Relaxed point defects in TiRuO4 (Cmmm)

Each is one defect in a periodic cell, named by the atoms that it adds and removes. Nearby atoms may have rearranged, and its site needn't be the most stable one. Unless it was free, the lattice is the bulk crystal's, which may come from another functional.

One O vacancy (O63Ru16Ti16), relaxed in r2SCAN:
95
Lattice="6.4268 6.4571 6.1019 6.4268 -6.4571 6.1019 6.4268 -6.4571 -6.1019" pbc="T T T"
O 7.664 -6.409 -4.632
Ti 6.427 -6.441 -3.058
O 6.427 -4.492 -3.094
Ti 3.227 -3.226 -2.981
Ti 9.627 -3.226 -2.981
Ti 9.658 -9.684 -2.947
O 7.67 -6.445 -1.551
O 10.903 -9.682 -1.476
Ru 9.639 -6.456 -1.541
O 4.466 -3.224 -1.53
Ru 6.427 -3.22 -1.537
O 8.388 -3.224 -1.53
O 10.893 -3.232 -1.517
O 9.625 -7.713 -0.014
Ti 6.427 -6.456 -0.013
O 9.632 -5.189 -0.025
O 6.427 -4.487 -0.009
O 12.854 -4.505 0.014
O 6.427 -1.977 0.004
O 12.854 -1.994 0.003
O 3.21 -1.263 -0.022
O 9.644 -1.263 -0.022
O 12.854 -8.41 0.079
Ti 9.645 -3.227 0.087
Ru 12.854 -9.756 1.44
O 10.853 -9.719 1.525
O 7.668 -6.436 1.523
Ru 9.638 -6.449 1.511
O 11.597 -6.442 1.502
O 14.11 -6.442 1.502
O 4.464 -3.23 1.53
Ru 6.427 -3.231 1.537
O 8.39 -3.23 1.53
O 10.892 -3.23 1.532
Ru 3.216 0.006 1.507
O 5.176 -0.004 1.511
O 7.677 -0.004 1.511
Ru 9.637 0.006 1.507
O 11.616 0.048 1.469
Ru 12.854 -3.258 1.567
O 9.632 -7.711 3.033
Ti 12.854 -6.519 2.952
Ti 6.427 -6.382 3.028
O 9.634 -5.182 3.036
O 6.427 -1.967 3.039
O 12.854 -1.952 3.046
O 3.205 -1.264 3.026
O 9.649 -1.264 3.026
Ti 6.427 -0.042 2.955
O 3.22 1.263 3.032
O 9.634 1.263 3.032
O 6.427 1.961 3.05
O 12.854 -8.371 3.071
O 6.427 -4.473 3.103
O 12.854 -4.485 3.074
Ti 9.622 -3.227 3.155
Ru 6.427 3.206 4.548
O 7.668 -6.415 4.605
Ru 9.642 -6.448 4.564
O 11.6 -6.447 4.573
O 14.107 -6.447 4.573
Ru 16.065 -6.448 4.564
O 8.377 -3.225 4.625
O 10.893 -3.219 4.564
Ru 12.854 -3.226 4.583
O 14.814 -3.219 4.564
O 5.177 -0.012 4.565
O 7.677 -0.012 4.565
Ru 9.641 0.001 4.56
O 11.611 0.012 4.551
O 8.388 3.225 4.585
Ru 6.427 -3.18 4.711
Ti 12.854 -6.445 6.002
Ti 6.427 0.067 6.013
O 9.666 -5.187 6.083
O 16.041 -5.187 6.083
O 12.854 -4.484 6.113
O 12.854 -1.943 6.109
O 9.656 -1.256 6.087
O 9.648 1.268 6.077
Ti 6.427 6.262 6.078
Ti 9.645 -3.228 6.208
Ti 16.062 -3.228 6.208
Ti 9.635 3.23 6.188
O 8.428 -3.262 7.627
O 10.904 -3.216 7.644
Ru 12.854 -3.216 7.639
O 14.803 -3.216 7.644
Ru 9.642 0.008 7.613
O 11.613 0.021 7.625
O 8.389 3.227 7.633
O 9.649 -1.254 9.135
O 9.647 1.275 9.137
O 12.854 -1.951 9.172
O 11.612 0.042 10.706
